Relaxed point defects in TiLaNaO4 (Cmc21)

Each is one defect in a periodic cell, named by the atoms that it adds and removes. Nearby atoms may have rearranged, and its site needn't be the most stable one. Unless it was free, the lattice is the bulk crystal's, which may come from another functional.

O in place of one La atom (La11Na12O49Ti12, charge -4, atomic moments summing to 0.9 μB), loosely relaxed in r2SCAN:
84
Lattice="0 0 -10.9419 8.2034 6.1025 -5.4709 8.2034 -6.1025 -5.4709" pbc="T T T"
La 13.655 -1.41 -19.182
O 13.575 0.812 -19.047
La 13.6 1.303 -16.695
O 11.042 1.204 -16.646
Na 11.02 -1.212 -16.468
Ti 10.965 3.099 -16.497
O 8.105 -4.927 -16.308
Ti 8.218 -2.95 -16.273
O 13.758 -1.01 -16.321
La 8.188 1.215 -16.289
Na 8.181 4.902 -16.344
O 9.505 3.166 -15.227
O 12.209 -3.102 -15.136
O 6.676 -2.91 -15.119
O 6.734 2.899 -14.962
O 12.283 2.862 -14.996
O 9.528 -3.09 -14.921
O 11.263 -0.963 -13.9
La 13.804 -1.261 -13.755
O 8.445 1.155 -13.821
O 7.988 5.021 -13.786
Na 8.173 -4.835 -13.68
Ti 10.905 -2.686 -13.685
Na 10.92 1.244 -13.71
Na 5.336 1.264 -13.693
Ti 8.254 3.198 -13.725
Ti 5.696 -2.351 -13.599
O 13.801 0.966 -13.32
O 6.535 -0.858 -12.819
O 9.671 3.204 -12.478
O 6.919 -3.239 -12.357
O 12.431 -2.949 -12.43
O 4.201 3.025 -12.355
O 4.268 -2.703 -12.317
O 6.955 2.967 -12.218
O 12.36 2.961 -12.241
O 9.784 -2.776 -12.124
La 8.115 0.816 -11.611
O 8.503 -4.997 -11.17
O 10.638 0.966 -11.187
Ti 8.234 -3.128 -11.009
Ti 10.888 2.771 -10.968
Na 8.25 4.836 -10.987
O 5.451 1.051 -10.917
La 2.685 1.305 -10.856
Ti 5.502 2.871 -10.92
Na 11.077 -1.263 -10.77
La 13.775 1.315 -10.768
Na 5.447 -1.237 -10.687
O 2.855 -0.983 -10.656
O 13.588 -1.016 -10.692
O 8.09 -1.174 -10.505
O 6.761 -3.37 -9.657
O 9.412 2.972 -9.732
O 12.118 2.812 -9.554
O 9.467 -3.237 -9.41
O 6.68 2.901 -9.385
O 8.189 4.967 -8.388
O 5.444 -1.223 -8.257
O 10.897 -1.196 -8.262
Ti 8.206 2.989 -8.277
Ti 5.551 -3.182 -8.208
Ti 10.892 -3.109 -8.199
La 2.943 -1.346 -8.19
Na 5.395 1.206 -8.216
La 8.261 -1.282 -8.14
O 2.781 0.95 -8.069
Na 10.995 1.205 -8.14
Na 8.21 -4.869 -8.029
O 8.247 1.056 -7.879
O 9.735 3.202 -6.987
O 6.951 -3.007 -6.891
O 9.661 -3.032 -6.676
O 6.99 3.269 -6.684
O 5.594 1.119 -5.747
La 2.713 1.291 -5.671
Na 5.418 -1.241 -5.644
O 8.279 -1.019 -5.641
O 2.736 -1.005 -5.47
Ti 5.506 2.953 -5.537
O 4.009 2.842 -4.17
O 4.925 -0.822 -3.398
La 2.615 -1.28 -2.988
O 2.643 0.973 -2.414

O in place of one Ti atom (La12Na12O49Ti11, charge +2), loosely relaxed in r2SCAN:
84
Lattice="0 0 -10.9419 8.2034 6.1025 -5.4709 8.2034 -6.1025 -5.4709" pbc="T T T"
La 13.775 -1.36 -19.084
O 13.557 0.949 -18.877
O 11.058 1.215 -16.581
La 13.69 1.333 -16.579
Ti 10.932 3.04 -16.464
Na 11.283 -1.072 -16.319
O 13.743 -0.963 -16.269
Na 8.25 4.754 -16.313
O 12.308 -3.036 -15.063
O 9.518 2.927 -15.085
O 9.606 -3.369 -14.963
O 6.779 2.885 -14.988
O 6.703 -3.334 -14.938
O 12.252 2.953 -14.906
La 8.171 -1.439 -14.243
O 5.4 -1.044 -14.013
O 10.703 -1.03 -14.05
Ti 10.932 -2.791 -13.751
La 13.84 -1.242 -13.804
Ti 5.413 -2.829 -13.706
Na 10.772 1.203 -13.709
Ti 8.207 3.032 -13.709
O 8.178 4.932 -13.732
Na 8.153 -4.833 -13.631
Na 5.617 1.198 -13.648
O 8.187 0.937 -13.52
O 13.814 1.041 -13.336
O 12.339 -2.643 -12.355
O 4.204 3.032 -12.362
O 9.669 3.036 -12.377
O 6.847 -2.82 -12.319
O 9.637 -2.857 -12.247
O 4.156 -2.715 -12.18
O 6.927 3.046 -12.211
O 8.221 -4.896 -11.113
La 8.259 1.182 -11.075
Ti 8.21 -3.005 -11.006
O 10.925 1.04 -11.001
Ti 5.487 2.862 -10.952
Na 8.228 4.884 -11.024
Na 10.908 -1.266 -10.892
O 5.401 1.032 -10.943
Ti 10.94 2.893 -10.947
Na 5.529 -1.25 -10.837
La 2.773 1.278 -10.775
La 13.603 1.262 -10.775
O 8.185 -1.024 -10.574
O 2.644 -0.971 -10.542
O 13.717 -0.992 -10.528
O 9.497 2.957 -9.653
O 12.207 -3.089 -9.604
O 6.8 -3.191 -9.532
O 6.782 2.882 -9.5
O 9.523 -3.152 -9.445
O 12.142 2.91 -9.41
Na 8.181 -4.981 -8.697
O 8.185 4.989 -8.448
Ti 10.966 -3.213 -8.256
Ti 8.207 3.087 -8.294
Ti 5.404 -3.119 -8.241
La 2.697 -1.331 -8.173
La 8.069 -1.23 -8.151
Na 5.411 1.192 -8.175
Na 10.92 1.251 -8.095
O 5.637 -1.257 -8.039
O 10.798 -1.145 -7.995
O 2.889 0.98 -8.011
O 8.235 1.094 -7.997
O 10.056 -1.965 -6.997
O 9.634 3.239 -6.893
O 6.888 3.277 -6.774
O 7.226 -3.229 -6.575
O 4.249 -3.011 -6.645
O 8.301 -4.039 -6.475
O 8.054 -5.176 -5.789
La 2.741 1.329 -5.688
O 5.299 1.265 -5.712
La 8.14 1.393 -5.579
Na 5.419 -1.084 -5.546
O 7.84 -0.771 -5.506
Ti 5.442 3.092 -5.533
O 2.684 -0.975 -5.332
La 2.654 -1.256 -2.884
O 2.538 1.064 -2.355

O in place of one Ti atom (La12Na12O49Ti11, charge -2), loosely relaxed in r2SCAN:
84
Lattice="0 0 -10.9419 8.2034 6.1025 -5.4709 8.2034 -6.1025 -5.4709" pbc="T T T"
La 13.687 -1.252 -19.082
O 13.776 1.062 -18.854
Na 11.128 -1.119 -16.489
O 11.066 1.276 -16.477
La 13.588 1.364 -16.514
Ti 10.912 3.163 -16.435
O 13.605 -0.971 -16.274
Na 8.124 4.767 -16.198
O 6.592 -3.034 -15.075
O 9.496 3.025 -15.08
O 6.781 3.029 -14.908
O 9.487 -3.593 -14.709
La 8.309 -1.462 -14.244
O 10.797 -1.236 -14.144
O 5.172 -1.006 -13.97
La 13.766 -1.253 -13.87
Na 10.867 1.158 -13.756
Ti 10.96 -3.044 -13.718
Ti 5.432 -2.796 -13.702
Na 5.469 1.228 -13.737
O 8.309 5.031 -13.684
O 8.233 0.971 -13.556
O 13.459 1.008 -13.584
Ti 8.204 3.123 -13.643
Na 8.022 -4.829 -13.42
O 4.296 2.961 -12.457
O 6.948 -2.713 -12.399
O 12.466 -2.723 -12.438
O 9.71 3.063 -12.398
O 9.737 -2.771 -12.131
O 4.204 -2.734 -12.098
O 6.984 3.179 -12.145
O 5.713 0.961 -11.19
O 8.303 -4.843 -11.053
La 8.223 1.149 -11.098
O 10.996 1.051 -11.141
La 2.284 1.425 -11.1
Ti 8.224 -2.902 -10.98
Ti 5.452 2.723 -10.982
Na 8.255 4.912 -11.006
La 13.621 1.335 -10.872
Ti 10.937 2.892 -10.938
Na 5.553 -1.241 -10.789
Na 11.045 -1.219 -10.804
O 2.612 -0.89 -10.606
O 13.741 -0.924 -10.565
O 8.139 -1.004 -10.462
O 12.229 -3.085 -9.716
O 3.982 2.746 -9.726
O 9.454 2.825 -9.691
O 6.702 -3.204 -9.638
O 9.493 -3.002 -9.423
O 4.004 -2.937 -9.377
O 6.683 2.77 -9.438
O 12.113 2.825 -9.365
Na 8.21 -4.911 -8.626
O 8.129 4.924 -8.649
O 11.236 -1.012 -8.282
Ti 8.167 3.095 -8.298
Ti 5.422 -3.08 -8.224
Ti 10.945 -2.872 -8.207
La 2.666 -1.209 -8.146
Na 10.847 1.264 -8.089
O 5.777 -1.234 -7.998
Na 5.448 1.173 -8.033
La 8.205 -1.312 -7.908
O 8.3 1.064 -7.897
O 2.994 1.007 -7.71
O 7.171 -3.435 -6.931
O 9.658 3.273 -6.915
O 6.956 3.336 -6.755
O 9.862 -2.717 -6.731
O 4.262 -2.913 -6.618
O 8.204 -5.537 -6.446
O 7.796 -4.264 -5.896
O 5.554 1.254 -5.62
Na 5.543 -1.135 -5.507
O 8.078 -0.747 -5.459
La 8.155 1.461 -5.507
Ti 5.443 3.095 -5.508
La 2.63 1.335 -5.416
O 2.621 -1.033 -5.286
La 2.695 -1.22 -2.862
O 2.64 1.07 -2.702

O in place of one Ti atom (La12Na12O49Ti11, charge -4), loosely relaxed in r2SCAN:
84
Lattice="0 0 -10.9419 8.2034 6.1025 -5.4709 8.2034 -6.1025 -5.4709" pbc="T T T"
La 13.666 -1.206 -19.132
O 13.833 1.113 -18.796
Na 11.128 -1.146 -16.497
O 10.968 1.242 -16.543
La 13.599 1.359 -16.419
Ti 10.945 3.137 -16.408
O 13.585 -0.978 -16.283
Na 8.167 4.659 -16.188
O 8.131 -5.356 -15.884
O 6.622 -2.982 -15.133
O 9.465 3.061 -15.091
O 12.142 3.014 -14.876
O 6.766 3.076 -14.891
O 9.468 -3.38 -14.712
La 8.292 -1.393 -14.222
O 10.916 -1.15 -14.109
O 5.144 -1.056 -13.97
La 13.758 -1.263 -13.89
Na 5.451 1.221 -13.751
Ti 10.958 -2.968 -13.724
Ti 5.459 -2.889 -13.738
O 13.649 0.99 -13.726
Na 10.905 1.206 -13.745
O 8.222 0.97 -13.561
Ti 8.224 3.178 -13.611
O 8.304 5.021 -13.564
Na 8.088 -4.838 -13.516
O 6.996 -2.641 -12.472
O 4.325 2.999 -12.503
O 12.471 -2.796 -12.446
O 9.735 3.069 -12.398
O 4.211 -2.797 -12.127
O 9.749 -2.706 -12.11
O 6.991 3.175 -12.129
O 5.706 0.977 -11.237
O 10.832 0.987 -11.178
La 8.226 1.19 -11.083
La 14.142 1.373 -11.1
O 8.259 -4.792 -11.049
Ti 8.198 -2.832 -10.991
La 2.133 1.365 -11.014
Ti 5.433 2.729 -11.008
Ti 11.015 2.759 -10.952
Na 8.306 4.904 -11.031
Na 5.4 -1.188 -10.828
Na 11.09 -1.196 -10.765
O 2.733 -0.916 -10.599
O 13.656 -0.924 -10.617
O 8.192 -0.958 -10.445
O 6.62 -3.023 -9.781
O 12.186 -3.097 -9.733
O 3.965 2.745 -9.742
O 9.481 2.869 -9.695
O 9.457 -3.014 -9.388
O 6.676 2.771 -9.45
O 12.123 2.759 -9.382
O 8.102 4.944 -8.688
Na 8.102 -4.822 -8.519
O 11.2 -1.035 -8.252
Ti 8.188 3.12 -8.304
Ti 5.499 -2.927 -8.231
Ti 10.931 -2.936 -8.182
O 5.437 -1.067 -8.181
La 2.774 -1.243 -8.131
Na 10.826 1.261 -8.061
Na 5.371 1.258 -8.041
La 8.233 -1.304 -7.883
O 8.288 1.077 -7.903
O 2.842 1.036 -7.758
O 6.952 -3.129 -7.115
O 9.653 3.315 -6.927
O 6.942 3.333 -6.762
O 9.841 -2.763 -6.706
O 4.27 -3.005 -6.65
O 8.149 -5.72 -6.397
O 5.581 1.253 -5.588
Na 5.512 -1.142 -5.484
O 8.089 -0.709 -5.465
La 8.159 1.493 -5.518
Ti 5.437 3.109 -5.49
La 2.578 1.366 -5.435
O 2.692 -0.97 -5.308
La 2.724 -1.232 -2.905
O 2.627 1.063 -2.666

O in place of one Ti atom (La12Na12O49Ti11, charge -6), loosely relaxed in r2SCAN:
84
Lattice="0 0 -10.9419 8.2034 6.1025 -5.4709 8.2034 -6.1025 -5.4709" pbc="T T T"
La 13.928 -1.142 -19.324
O 13.858 1.069 -18.746
O 12.19 3.037 -17.861
O 10.215 -2.418 -17.643
La 10.002 -4.671 -16.65
O 10.76 1.087 -16.538
Ti 10.946 2.942 -16.456
Na 8.207 4.552 -16.353
La 13.869 1.332 -16.348
Na 11.122 -1.119 -16.129
O 13.637 -0.969 -16.142
O 8.253 -0.799 -16.117
O 8.161 -5.607 -15.704
O 12.343 2.829 -15.193
O 6.838 3.011 -14.968
O 9.569 2.998 -14.97
O 6.865 -3.081 -14.854
O 9.533 -3.123 -14.846
La 8.226 -1.369 -13.883
O 5.245 -1.125 -13.773
O 11.135 -1.145 -13.774
Ti 10.944 -3.064 -13.729
Ti 5.469 -3.032 -13.719
La 13.69 -1.303 -13.732
Na 5.395 1.217 -13.689
Na 11.048 1.217 -13.676
O 13.828 0.954 -13.65
Ti 8.202 3.035 -13.558
Na 8.194 -4.8 -13.547
O 8.196 1.02 -13.497
O 8.208 4.957 -13.527
O 4.468 3.127 -12.623
O 11.976 3.132 -12.603
O 6.784 -2.797 -12.167
O 9.624 -2.823 -12.165
O 9.496 3.148 -12.17
O 6.931 3.159 -12.154
O 5.682 1.031 -11.214
O 10.751 1.029 -11.211
Na 11.195 -1.156 -11.056
Na 5.176 -1.138 -11.062
Ti 5.398 2.791 -11.027
Ti 11.017 2.792 -11.022
Na 8.205 4.817 -10.968
O 8.195 -4.876 -10.935
Ti 8.204 -2.772 -10.856
O 2.676 -1.055 -10.858
O 13.699 -1.073 -10.864
O 8.231 -0.938 -10.85
La 8.209 1.272 -10.93
O 3.999 2.789 -9.711
O 12.406 2.796 -9.7
O 6.767 2.831 -9.511
O 9.638 2.828 -9.516
O 6.847 -2.895 -9.408
O 9.563 -2.911 -9.408
Na 8.193 -5.034 -8.693
O 4.926 -0.923 -8.644
O 11.475 -0.949 -8.634
O 8.207 4.915 -8.477
La 2.486 -1.16 -8.367
Ti 11.122 -2.684 -8.275
Ti 5.301 -2.646 -8.279
Ti 8.203 3.038 -8.244
Na 5.534 1.197 -8.108
Na 10.904 1.201 -8.121
O 8.204 0.934 -7.949
O 2.542 1.055 -7.805
La 8.222 -1.681 -7.484
O 8.19 -4.011 -6.857
O 4.219 3.004 -6.927
O 6.893 3.174 -6.824
O 9.517 3.163 -6.822
O 6.212 -2.365 -6.709
La 6.363 -4.643 -5.714
O 5.698 1.081 -5.593
La 8.203 1.358 -5.489
Ti 5.461 2.942 -5.515
La 2.518 1.325 -5.404
Na 5.258 -1.115 -5.185
O 2.759 -0.972 -5.211
O 4.065 2.792 -4.26
La 2.704 -1.295 -2.796
O 2.567 0.961 -2.696

O in place of one Ti atom (La12Na12O49Ti11, charge +1, atomic moments summing to 0.9 μB), loosely relaxed in r2SCAN:
84
Lattice="0 0 -10.9419 8.2034 6.1025 -5.4709 8.2034 -6.1025 -5.4709" pbc="T T T"
La 13.763 -1.359 -19.073
O 13.57 0.942 -18.884
O 11.068 1.217 -16.586
La 13.7 1.338 -16.589
Ti 10.935 3.04 -16.463
Na 11.288 -1.075 -16.323
O 13.737 -0.962 -16.285
Na 8.263 4.75 -16.302
O 12.308 -3.04 -15.059
O 9.523 2.931 -15.077
O 6.781 2.901 -14.98
O 9.611 -3.359 -14.934
O 6.687 -3.288 -14.948
O 12.248 2.957 -14.901
La 8.175 -1.434 -14.288
O 5.359 -1.029 -14.009
O 10.724 -1.021 -14.045
La 13.822 -1.248 -13.818
Ti 5.424 -2.819 -13.711
Ti 10.922 -2.787 -13.748
Na 5.619 1.208 -13.66
Na 10.779 1.207 -13.704
Ti 8.211 3.049 -13.701
O 8.179 4.938 -13.721
Na 8.136 -4.808 -13.639
O 8.191 0.939 -13.511
O 13.762 1.017 -13.367
O 12.349 -2.642 -12.352
O 4.205 3.022 -12.362
O 9.677 3.038 -12.371
O 6.845 -2.804 -12.312
O 9.663 -2.849 -12.218
O 4.158 -2.711 -12.167
O 6.923 3.041 -12.205
O 8.215 -4.891 -11.113
La 8.26 1.173 -11.083
Ti 8.21 -2.998 -11.018
O 10.921 1.031 -10.995
Na 8.234 4.885 -11.029
Na 10.911 -1.271 -10.887
O 5.384 1.018 -10.943
Ti 5.482 2.846 -10.949
Ti 10.949 2.883 -10.943
Na 5.535 -1.255 -10.835
La 2.745 1.297 -10.761
La 13.622 1.273 -10.77
O 8.19 -1.023 -10.553
O 2.644 -0.962 -10.53
O 13.703 -0.988 -10.516
O 9.5 2.948 -9.655
O 12.202 -3.099 -9.602
O 6.79 -3.193 -9.545
O 6.78 2.869 -9.502
O 9.516 -3.165 -9.434
O 12.135 2.905 -9.397
Na 8.173 -4.985 -8.723
O 8.181 4.988 -8.483
Ti 10.955 -3.219 -8.254
Ti 8.207 3.106 -8.303
Ti 5.42 -3.143 -8.247
La 2.727 -1.333 -8.155
Na 5.412 1.193 -8.169
La 8.068 -1.229 -8.125
Na 10.918 1.251 -8.092
O 5.633 -1.267 -8.031
O 10.805 -1.151 -7.984
O 2.918 0.958 -8.001
O 8.234 1.099 -7.999
O 10.053 -1.977 -6.988
O 9.637 3.254 -6.895
O 6.888 3.303 -6.777
O 7.21 -3.273 -6.644
O 4.253 -3.022 -6.64
O 8.289 -4.095 -6.524
O 8.039 -5.207 -5.777
La 2.742 1.329 -5.706
O 5.305 1.272 -5.707
Na 5.436 -1.09 -5.551
La 8.137 1.419 -5.585
O 7.846 -0.738 -5.495
Ti 5.443 3.104 -5.535
O 2.689 -0.977 -5.322
La 2.668 -1.258 -2.877
O 2.546 1.058 -2.35

O in place of one Ti atom (La12Na12O49Ti11, charge -1, atomic moments summing to 0.9 μB), loosely relaxed in r2SCAN:
84
Lattice="0 0 -10.9419 8.2034 6.1025 -5.4709 8.2034 -6.1025 -5.4709" pbc="T T T"
La 13.682 -1.289 -19.092
O 13.73 1.034 -18.871
Na 11.101 -1.124 -16.493
O 11.078 1.26 -16.502
La 13.622 1.353 -16.543
Ti 10.913 3.119 -16.444
O 13.642 -0.962 -16.26
Na 8.159 4.773 -16.214
O 6.582 -3.095 -15.09
O 9.493 3 -15.095
O 6.778 2.995 -14.92
O 9.526 -3.595 -14.761
La 8.299 -1.483 -14.261
O 10.772 -1.206 -14.125
O 5.224 -1.009 -13.976
La 13.736 -1.255 -13.844
Ti 10.943 -3.014 -13.714
Ti 5.434 -2.8 -13.716
Na 5.476 1.232 -13.723
Na 10.84 1.159 -13.736
Ti 8.197 3.09 -13.663
O 8.299 5.007 -13.713
Na 8.025 -4.836 -13.471
O 8.227 0.957 -13.54
O 13.507 1.027 -13.448
O 6.927 -2.746 -12.394
O 12.429 -2.698 -12.405
O 4.284 2.982 -12.423
O 9.707 3.065 -12.409
O 9.711 -2.789 -12.154
O 4.199 -2.737 -12.113
O 6.99 3.165 -12.148
O 8.289 -4.859 -11.079
O 5.648 0.99 -11.134
O 10.997 1.079 -11.096
La 8.242 1.153 -11.07
La 2.553 1.437 -11.056
Ti 8.218 -2.931 -10.983
Ti 5.489 2.781 -10.968
Na 8.224 4.914 -10.993
Ti 10.908 2.971 -10.945
Na 5.564 -1.242 -10.802
Na 10.984 -1.237 -10.797
La 13.472 1.308 -10.801
O 2.596 -0.888 -10.631
O 13.758 -0.928 -10.566
O 8.135 -1.014 -10.474
O 12.242 -3.097 -9.689
O 4.036 2.834 -9.674
O 9.44 2.875 -9.695
O 6.705 -3.237 -9.619
O 3.997 -2.952 -9.389
O 9.499 -3.036 -9.442
O 6.703 2.812 -9.438
O 12.086 2.866 -9.356
Na 8.228 -4.921 -8.671
O 8.138 4.962 -8.59
O 11.18 -1.032 -8.282
Ti 8.17 3.123 -8.29
Ti 5.39 -3.069 -8.236
Ti 10.929 -2.892 -8.196
La 2.623 -1.203 -8.19
Na 5.447 1.162 -8.067
Na 10.844 1.256 -8.115
O 5.816 -1.253 -8.001
La 8.231 -1.283 -7.948
O 8.294 1.065 -7.924
O 2.989 1.008 -7.736
O 7.217 -3.453 -6.886
O 9.656 3.256 -6.917
O 6.941 3.335 -6.758
O 9.847 -2.791 -6.722
O 4.259 -2.893 -6.613
O 8.252 -5.417 -6.421
O 7.829 -4.218 -5.933
O 5.523 1.246 -5.65
Na 5.546 -1.134 -5.52
O 8.083 -0.759 -5.48
La 8.134 1.455 -5.537
Ti 5.434 3.084 -5.509
La 2.659 1.341 -5.44
O 2.616 -1.03 -5.282
La 2.702 -1.22 -2.835
O 2.661 1.05 -2.664

O in place of one Ti atom (La12Na12O49Ti11, charge -3, atomic moments summing to 0.9 μB), loosely relaxed in r2SCAN:
84
Lattice="0 0 -10.9419 8.2034 6.1025 -5.4709 8.2034 -6.1025 -5.4709" pbc="T T T"
La 13.662 -1.224 -19.137
O 13.808 1.081 -18.798
O 10.997 1.232 -16.561
Na 11.093 -1.141 -16.499
La 13.612 1.345 -16.431
Ti 10.952 3.103 -16.42
O 13.594 -0.991 -16.28
Na 8.217 4.628 -16.252
O 8.154 -5.341 -15.907
O 6.66 -3.063 -15.113
O 9.48 3.026 -15.099
O 6.769 3.06 -14.924
O 12.157 3.062 -14.917
O 9.504 -3.407 -14.746
La 8.28 -1.418 -14.23
O 10.869 -1.151 -14.094
O 5.212 -1.066 -13.985
La 13.724 -1.267 -13.87
Ti 10.944 -2.964 -13.7
Ti 5.476 -2.894 -13.732
O 13.562 0.986 -13.704
Na 5.479 1.222 -13.727
Na 10.922 1.208 -13.74
O 8.3 5.029 -13.671
Ti 8.215 3.159 -13.635
Na 8.095 -4.828 -13.485
O 8.206 0.973 -13.548
O 6.986 -2.679 -12.455
O 4.279 2.999 -12.452
O 12.452 -2.776 -12.426
O 9.697 3.099 -12.389
O 4.201 -2.794 -12.16
O 6.97 3.195 -12.161
O 9.74 -2.737 -12.129
O 5.686 1 -11.201
O 10.864 1.027 -11.174
O 8.278 -4.819 -11.053
La 8.223 1.184 -11.06
Ti 8.201 -2.868 -10.982
La 2.372 1.418 -11.005
La 13.919 1.409 -11.034
Ti 5.457 2.781 -10.996
Na 8.277 4.909 -10.993
Ti 10.976 2.827 -10.949
Na 5.453 -1.21 -10.824
Na 11.06 -1.192 -10.779
O 2.668 -0.895 -10.645
O 13.678 -0.897 -10.626
O 8.184 -0.978 -10.463
O 6.655 -3.078 -9.761
O 12.205 -3.089 -9.709
O 4.009 2.786 -9.698
O 9.485 2.902 -9.676
O 6.716 2.816 -9.47
O 9.462 -3.027 -9.406
O 12.168 2.762 -9.427
O 8.106 4.985 -8.59
Na 8.127 -4.821 -8.525
O 11.176 -1.038 -8.253
Ti 8.188 3.134 -8.29
Ti 5.498 -2.947 -8.223
Ti 10.917 -2.913 -8.184
La 2.745 -1.239 -8.167
O 5.523 -1.077 -8.189
Na 5.399 1.249 -8.071
Na 10.842 1.257 -8.09
La 8.182 -1.324 -7.884
O 8.278 1.083 -7.912
O 2.871 1.021 -7.767
O 6.913 -3.206 -7.076
O 9.642 3.303 -6.92
O 6.932 3.327 -6.767
O 4.223 -2.961 -6.685
O 9.806 -2.807 -6.719
O 8.117 -5.518 -6.305
O 5.545 1.247 -5.613
Na 5.497 -1.136 -5.495
O 8.069 -0.732 -5.483
La 8.15 1.476 -5.535
Ti 5.432 3.092 -5.493
La 2.608 1.35 -5.441
O 2.694 -0.989 -5.286
La 2.758 -1.239 -2.871
O 2.652 1.043 -2.648

O in place of one Ti atom (La12Na12O49Ti11, charge -5, atomic moments summing to 0.9 μB), loosely relaxed in r2SCAN:
84
Lattice="0 0 -10.9419 8.2034 6.1025 -5.4709 8.2034 -6.1025 -5.4709" pbc="T T T"
La 13.902 -1.164 -19.331
O 13.836 1.052 -18.769
O 12.191 3.039 -17.872
O 10.145 -2.478 -17.651
O 10.776 1.074 -16.564
Ti 10.949 2.91 -16.466
La 13.87 1.316 -16.37
Na 8.209 4.547 -16.372
Na 11.107 -1.147 -16.146
O 13.631 -0.978 -16.114
O 8.235 -0.793 -16.126
O 8.186 -5.643 -15.639
O 12.345 2.832 -15.202
O 6.828 2.998 -14.994
O 9.578 2.99 -14.997
O 6.866 -3.103 -14.854
O 9.538 -3.126 -14.846
La 8.219 -1.37 -13.893
O 5.268 -1.126 -13.776
O 11.124 -1.141 -13.769
Ti 10.94 -3.059 -13.716
Ti 5.473 -3.034 -13.715
La 13.655 -1.273 -13.693
Na 5.369 1.222 -13.669
Na 11.055 1.221 -13.661
O 8.204 5.008 -13.69
O 13.776 1.004 -13.597
Ti 8.202 3.013 -13.586
Na 8.198 -4.761 -13.512
O 8.197 1.056 -13.488
O 4.432 3.139 -12.593
O 11.993 3.146 -12.582
O 9.633 -2.857 -12.163
O 6.78 -2.841 -12.167
O 6.929 3.242 -12.195
O 9.486 3.236 -12.204
O 5.705 1.077 -11.219
O 10.715 1.081 -11.22
La 1.987 1.43 -11.131
La 14.403 1.443 -11.135
Na 5.223 -1.128 -11.048
Na 11.161 -1.13 -11.039
Ti 5.415 2.848 -11.019
Ti 10.995 2.853 -11.017
Na 8.203 4.848 -10.959
O 8.2 -4.898 -10.931
Ti 8.204 -2.784 -10.859
O 2.699 -1.011 -10.885
O 13.695 -1.021 -10.889
O 8.224 -0.948 -10.944
La 8.204 1.276 -10.912
O 3.987 2.786 -9.73
O 12.418 2.791 -9.721
O 6.783 2.855 -9.516
O 9.621 2.85 -9.519
O 6.875 -2.922 -9.399
O 9.533 -2.929 -9.398
Na 8.191 -4.98 -8.645
O 4.976 -0.956 -8.629
O 11.429 -0.97 -8.622
O 8.208 4.957 -8.475
La 2.507 -1.173 -8.388
Ti 5.317 -2.694 -8.279
Ti 11.099 -2.713 -8.276
Ti 8.202 3.133 -8.257
Na 5.542 1.194 -8.128
Na 10.893 1.197 -8.14
O 8.203 0.832 -7.937
O 2.571 1.042 -7.826
La 8.214 -1.615 -7.493
O 4.225 3.019 -6.939
O 6.891 3.177 -6.837
O 9.521 3.166 -6.838
O 6.273 -2.455 -6.713
O 8.196 -4.322 -6.616
O 5.669 1.077 -5.619
La 8.2 1.367 -5.53
Ti 5.459 2.917 -5.523
La 2.521 1.311 -5.424
Na 5.282 -1.136 -5.216
O 2.771 -0.983 -5.175
O 4.058 2.815 -4.271
La 2.744 -1.268 -2.75
O 2.625 1.01 -2.652

O in place of one Ti atom (La12Na12O49Ti11, charge +3, atomic moments summing to 0.9 μB), loosely relaxed in r2SCAN:
84
Lattice="0 0 -10.9419 8.2034 6.1025 -5.4709 8.2034 -6.1025 -5.4709" pbc="T T T"
La 13.82 -1.371 -19.077
O 13.735 1.075 -19.017
O 11.133 1.227 -16.639
La 13.671 1.363 -16.569
Ti 10.915 3.036 -16.464
Na 11.278 -1.048 -16.271
O 13.725 -0.939 -16.32
Na 8.252 4.743 -16.308
O 12.298 -3.027 -15.08
O 9.532 2.905 -15.09
O 9.597 -3.342 -14.961
O 6.783 2.918 -14.965
O 6.689 -3.521 -14.852
O 12.262 2.966 -14.923
La 8.192 -1.414 -14.269
O 5.581 -1.05 -14.12
O 10.701 -1.055 -13.966
La 13.799 -1.26 -13.851
Ti 10.917 -2.843 -13.759
Na 8.205 -4.84 -13.689
Ti 5.379 -2.763 -13.658
Na 10.791 1.191 -13.663
Ti 8.225 3.002 -13.693
O 8.21 4.931 -13.706
Na 5.631 1.185 -13.647
O 8.21 0.953 -13.511
O 13.718 1.016 -13.403
O 12.345 -2.676 -12.356
O 4.24 3.025 -12.407
O 9.687 3.025 -12.373
O 6.846 -2.776 -12.286
O 9.625 -2.956 -12.212
O 4.158 -2.644 -12.191
O 6.936 3.031 -12.21
La 8.278 1.212 -11.059
O 8.084 -4.921 -10.998
Ti 8.208 -2.857 -10.993
O 10.951 1.079 -10.966
Ti 5.471 2.84 -10.97
Na 8.183 4.822 -10.988
Na 10.967 -1.262 -10.931
O 5.379 1.029 -10.945
Ti 10.938 2.959 -10.929
Na 5.491 -1.227 -10.753
La 13.521 1.238 -10.811
La 2.74 1.294 -10.799
O 2.622 -0.967 -10.564
O 8.186 -1.021 -10.542
O 13.671 -1.006 -10.514
O 9.487 2.95 -9.657
O 6.834 -3.291 -9.564
O 12.215 -3.116 -9.616
O 6.773 2.893 -9.517
O 9.512 -3.155 -9.449
O 12.143 2.988 -9.398
Na 8.213 -4.984 -8.616
O 8.206 4.975 -8.458
Ti 10.97 -3.198 -8.271
Ti 8.178 3.082 -8.286
Ti 5.381 -3.153 -8.224
La 2.67 -1.317 -8.188
Na 5.43 1.174 -8.201
Na 10.807 1.28 -8.155
O 5.708 -1.299 -8.13
La 8.097 -1.242 -8.05
O 10.846 -1.134 -8.009
O 2.904 0.975 -8.007
O 8.216 1.086 -8
O 10.122 -1.943 -6.977
O 9.63 3.216 -6.899
O 6.879 3.304 -6.785
O 4.256 -2.971 -6.668
O 7.14 -3.264 -6.593
O 8.239 -4.061 -6.443
O 7.995 -5.218 -5.788
La 2.815 1.322 -5.682
O 5.333 1.261 -5.713
Na 5.449 -1.077 -5.577
La 8.103 1.395 -5.568
O 7.87 -0.771 -5.482
Ti 5.442 3.108 -5.534
O 2.658 -0.989 -5.325
La 2.557 -1.235 -2.865
O 2.508 1.078 -2.356
